Relaxed structures from a DFT study of CH3CHO adsorbed on Al/Co-terminated CoAl(110)

They can include metastable forms and reference structures, such as a clean host or a free molecule. Learned potentials proposed many of the starting structures, and made any amorphous part.

A slab (Al32C2Co32H4O), relaxed in rev-vdW-DF2 with the first 32 atoms held:
71
Lattice="9.8332 0 0 -3.2777 9.2708 0 0 0 22.5" pbc="T T F"
Al 0 0 6
Co 2.458 0 6
Al 4.917 0 6
Co 7.375 0 6
Co -0.819 2.318 6
Al 1.639 2.318 6
Co 4.097 2.318 6
Al 6.555 2.318 6
Al -1.639 4.635 6
Co 0.819 4.635 6
Al 3.278 4.635 6
Co 5.736 4.635 6
Co -2.458 6.953 6
Al 0 6.953 6
Co 2.458 6.953 6
Al 4.917 6.953 6
Co 0.819 1.159 8.007
Al 3.278 1.159 8.007
Co 5.736 1.159 8.007
Al 8.194 1.159 8.007
Al 0 3.477 8.007
Co 2.458 3.477 8.007
Al 4.917 3.477 8.007
Co 7.375 3.477 8.007
Co -0.819 5.794 8.007
Al 1.639 5.794 8.007
Co 4.097 5.794 8.007
Al 6.555 5.794 8.007
Al -1.639 8.112 8.007
Co 0.819 8.112 8.007
Al 3.278 8.112 8.007
Co 5.736 8.112 8.007
Co 2.451 0.005 10.003
Co -0.798 2.321 10.029
Al 1.632 2.319 10.01
Co 4.081 2.327 10.022
Al 6.558 2.314 9.995
Co 0.822 4.619 10.032
Al 3.275 4.627 10.049
Co 5.729 4.63 10.001
Al 8.182 4.641 10.018
Co 2.472 6.948 9.986
Al 4.92 6.945 10.007
Al 0.006 6.956 9.985
Co 7.372 6.956 9.991
Al -3.276 9.265 10.027
Al 1.657 9.263 10.016
Co 4.111 9.266 9.994
Co 5.796 1.174 11.933
Co 7.343 3.432 11.928
Co -0.794 5.851 11.904
Co 0.825 8.068 11.925
Co 5.731 8.07 11.937
Co 0.929 1.135 12.028
Co 4.128 5.811 11.951
Al 3.405 1.07 12.07
Al 8.235 1.145 12.105
Co 2.436 3.308 12.055
Al 4.909 3.474 12.145
Al 1.672 5.807 12.072
Al 6.591 5.764 12.139
Al -1.629 8.098 12.125
Al 3.276 8.121 12.14
Al -0.123 3.576 12.171
H 0.719 1.354 13.603
C 1.664 2.182 13.604
O 1.14 3.462 13.594
H 2.963 0.917 14.813
C 2.431 1.878 14.878
H 3.157 2.678 15.081
H 1.726 1.821 15.725

A slab (Al32C2Co32H4O), relaxed in rev-vdW-DF2 with the first 32 atoms held:
71
Lattice="9.8332 0 0 -3.2777 9.2708 0 0 0 22.5" pbc="T T F"
Al 0 0 6
Co 2.458 0 6
Al 4.917 0 6
Co 7.375 0 6
Co -0.819 2.318 6
Al 1.639 2.318 6
Co 4.097 2.318 6
Al 6.555 2.318 6
Al -1.639 4.635 6
Co 0.819 4.635 6
Al 3.278 4.635 6
Co 5.736 4.635 6
Co -2.458 6.953 6
Al 0 6.953 6
Co 2.458 6.953 6
Al 4.917 6.953 6
Co 0.819 1.159 8.007
Al 3.278 1.159 8.007
Co 5.736 1.159 8.007
Al 8.194 1.159 8.007
Al 0 3.477 8.007
Co 2.458 3.477 8.007
Al 4.917 3.477 8.007
Co 7.375 3.477 8.007
Co -0.819 5.794 8.007
Al 1.639 5.794 8.007
Co 4.097 5.794 8.007
Al 6.555 5.794 8.007
Al -1.639 8.112 8.007
Co 0.819 8.112 8.007
Al 3.278 8.112 8.007
Co 5.736 8.112 8.007
Co 2.45 0.009 9.992
Al 4.914 0.002 9.991
Al 9.83 0.002 10.012
Co -0.813 2.317 9.998
Al 1.642 2.323 10.036
Co 4.103 2.335 10.031
Al 6.57 2.306 10.02
Co 0.821 4.627 9.999
Al 3.272 4.635 10.009
Co 5.704 4.635 10.033
Al 8.191 4.637 9.994
Co 2.467 6.95 9.999
Al -0.012 6.962 10.012
Al 4.915 6.956 10.045
Co 7.369 6.957 9.99
Co 4.099 9.26 10
Co 0.8 1.139 11.946
Co 5.717 1.091 11.929
Co 7.427 3.509 11.925
Co -0.855 5.786 11.931
Co 0.823 8.158 11.922
Co 2.424 3.588 11.991
Co 5.755 8.138 11.954
Al 3.259 1.167 12.105
Al 8.168 1.173 12.139
Al 0.009 3.479 12.144
Co 4.052 5.782 12.076
Al 6.556 5.809 12.08
Al 1.537 5.88 12.054
Al -1.623 8.107 12.138
Al 3.282 8.089 12.146
Al 5.076 3.356 12.161
O 3.824 4.109 13.353
C 3.824 5.374 13.999
H 2.821 5.565 14.411
H 5.893 5.244 14.679
C 4.9 5.554 15.038
H 4.955 6.614 15.325
H 4.661 4.961 15.939

A slab (Al32C2Co32H4O), relaxed in rev-vdW-DF2 with the first 32 atoms held:
71
Lattice="9.8332 0 0 -3.2777 9.2708 0 0 0 22.5" pbc="T T F"
Al 0 0 6
Co 2.458 0 6
Al 4.917 0 6
Co 7.375 0 6
Co -0.819 2.318 6
Al 1.639 2.318 6
Co 4.097 2.318 6
Al 6.555 2.318 6
Al -1.639 4.635 6
Co 0.819 4.635 6
Al 3.278 4.635 6
Co 5.736 4.635 6
Co -2.458 6.953 6
Al 0 6.953 6
Co 2.458 6.953 6
Al 4.917 6.953 6
Co 0.819 1.159 8.007
Al 3.278 1.159 8.007
Co 5.736 1.159 8.007
Al 8.194 1.159 8.007
Al 0 3.477 8.007
Co 2.458 3.477 8.007
Al 4.917 3.477 8.007
Co 7.375 3.477 8.007
Co -0.819 5.794 8.007
Al 1.639 5.794 8.007
Co 4.097 5.794 8.007
Al 6.555 5.794 8.007
Al -1.639 8.112 8.007
Co 0.819 8.112 8.007
Al 3.278 8.112 8.007
Co 5.736 8.112 8.007
Co 2.489 0 10.03
Al 4.923 0.003 10.013
Co 7.374 0.008 10.001
Al 1.623 2.329 10.018
Co 4.092 2.3 10.032
Al 6.552 2.31 10.04
Co 9.007 2.318 9.998
Al -1.635 4.633 10.012
Co 0.818 4.645 9.999
Al 3.281 4.634 9.989
Co 5.745 4.625 9.991
Co -2.451 6.949 9.991
Al 0.001 6.949 10.044
Al 4.928 6.943 10.012
Co 2.449 6.958 9.999
Al -3.274 9.269 9.993
Co 0.768 1.123 11.924
Co 2.477 3.546 11.925
Co 7.396 3.496 11.947
Co 4.095 5.746 11.921
Co 5.773 8.122 11.929
Co 5.773 1.044 12.003
Co -0.838 5.768 11.955
Al 8.188 1.158 12.143
Al 3.116 1.283 12.149
Al 0.028 3.461 12.139
Al 4.937 3.468 12.105
Al 1.635 5.81 12.144
Al 6.54 5.799 12.136
Al 3.379 8.026 12.055
Al -1.64 8.098 12.084
Co 0.876 8.107 12.073
O 4.333 0.528 13.352
C 0.922 8.548 14.004
H -0.078 8.472 14.457
H 3.024 8.358 14.569
C 2.011 8.231 14.987
H 1.915 7.188 15.323
H 1.928 8.891 15.869

A slab (Al32C2Co32H4O), relaxed in rev-vdW-DF2 with the first 32 atoms held:
71
Lattice="9.8332 0 0 -3.2777 9.2708 0 0 0 22.5" pbc="T T F"
Al 0 0 6
Co 2.458 0 6
Al 4.917 0 6
Co 7.375 0 6
Co -0.819 2.318 6
Al 1.639 2.318 6
Co 4.097 2.318 6
Al 6.555 2.318 6
Al -1.639 4.635 6
Co 0.819 4.635 6
Al 3.278 4.635 6
Co 5.736 4.635 6
Co -2.458 6.953 6
Al 0 6.953 6
Co 2.458 6.953 6
Al 4.917 6.953 6
Co 0.819 1.159 8.007
Al 3.278 1.159 8.007
Co 5.736 1.159 8.007
Al 8.194 1.159 8.007
Al 0 3.477 8.007
Co 2.458 3.477 8.007
Al 4.917 3.477 8.007
Co 7.375 3.477 8.007
Co -0.819 5.794 8.007
Al 1.639 5.794 8.007
Co 4.097 5.794 8.007
Al 6.555 5.794 8.007
Al -1.639 8.112 8.007
Co 0.819 8.112 8.007
Al 3.278 8.112 8.007
Co 5.736 8.112 8.007
Co 2.435 0.015 10.021
Al 1.649 2.332 10.021
Co 4.101 2.318 9.993
Al 6.557 2.314 10.007
Al -1.634 4.636 10.006
Co 0.823 4.635 10.004
Al 3.286 4.644 10.008
Co 5.736 4.636 9.988
Co -2.457 6.949 9.993
Al 4.91 6.941 10.003
Al 0.004 6.952 10.014
Co 2.46 6.952 10
Al 1.641 9.267 10.013
Co 4.099 9.269 10.006
Al 6.545 9.256 10.021
Co -0.79 2.296 10.054
Co 5.74 1.154 11.941
Co 2.489 3.509 11.918
Co 7.349 3.497 11.895
Co -0.811 5.789 11.942
Co 4.102 5.795 11.947
Co 0.834 8.1 11.931
Co 5.712 8.064 11.909
Co 0.884 1.105 12.01
Al 3.318 1.145 12.095
Al 4.925 3.479 12.143
Al 6.56 5.787 12.148
Al -1.614 8.075 12.108
Al 8.154 1.16 12.159
Al -0.013 3.505 12.151
Al 1.647 5.8 12.159
Al 3.275 8.106 12.163
O -0.264 1.862 13.425
C 0.756 1.075 13.993
H 0.342 0.139 14.392
H 2.024 2.756 14.506
C 1.673 1.802 14.933
H 2.554 1.182 15.159
H 1.153 2.01 15.885

A slab (Al32C2Co32H4O), relaxed in rev-vdW-DF2 with the first 32 atoms held:
71
Lattice="9.8332 0 0 -3.2777 9.2708 0 0 0 22.5" pbc="T T F"
Al 0 0 6
Co 2.458 0 6
Al 4.917 0 6
Co 7.375 0 6
Co -0.819 2.318 6
Al 1.639 2.318 6
Co 4.097 2.318 6
Al 6.555 2.318 6
Al -1.639 4.635 6
Co 0.819 4.635 6
Al 3.278 4.635 6
Co 5.736 4.635 6
Co -2.458 6.953 6
Al 0 6.953 6
Co 2.458 6.953 6
Al 4.917 6.953 6
Co 0.819 1.159 8.007
Al 3.278 1.159 8.007
Co 5.736 1.159 8.007
Al 8.194 1.159 8.007
Al 0 3.477 8.007
Co 2.458 3.477 8.007
Al 4.917 3.477 8.007
Co 7.375 3.477 8.007
Co -0.819 5.794 8.007
Al 1.639 5.794 8.007
Co 4.097 5.794 8.007
Al 6.555 5.794 8.007
Al -1.639 8.112 8.007
Co 0.819 8.112 8.007
Al 3.278 8.112 8.007
Co 5.736 8.112 8.007
Co 2.45 0.003 9.999
Co -0.787 2.317 10.033
Al 1.645 2.319 10.009
Co 4.096 2.327 9.999
Al 6.559 2.316 9.994
Co 0.814 4.617 10.032
Al 3.275 4.63 10.036
Co 5.73 4.637 9.998
Al 8.18 4.646 10.02
Co 2.467 6.944 9.992
Co -2.46 6.963 10
Al 0.003 6.951 9.991
Al 4.92 6.952 10.012
Al -3.276 9.267 10.045
Al 1.65 9.261 10.012
Co 4.103 9.267 9.99
Co 5.772 1.167 11.931
Co 7.323 3.444 11.925
Co 4.117 5.814 11.945
Co -0.801 5.861 11.929
Co 0.816 8.066 11.922
Co 2.494 3.366 11.99
Co 5.717 8.086 11.955
Al 3.38 1.073 12.052
Al 8.193 1.145 12.081
Co 0.864 1.172 12.077
Al 4.908 3.474 12.144
Al 1.658 5.785 12.106
Al 6.582 5.78 12.138
Al -1.643 8.134 12.146
Al 3.262 8.116 12.138
Al -0.16 3.596 12.163
O 1.094 2.844 13.352
C 1.101 1.579 13.999
H 2.106 1.394 14.411
H 8.867 1.698 14.676
C 0.027 1.393 15.037
H -0.024 0.334 15.326
H 0.262 1.989 15.938
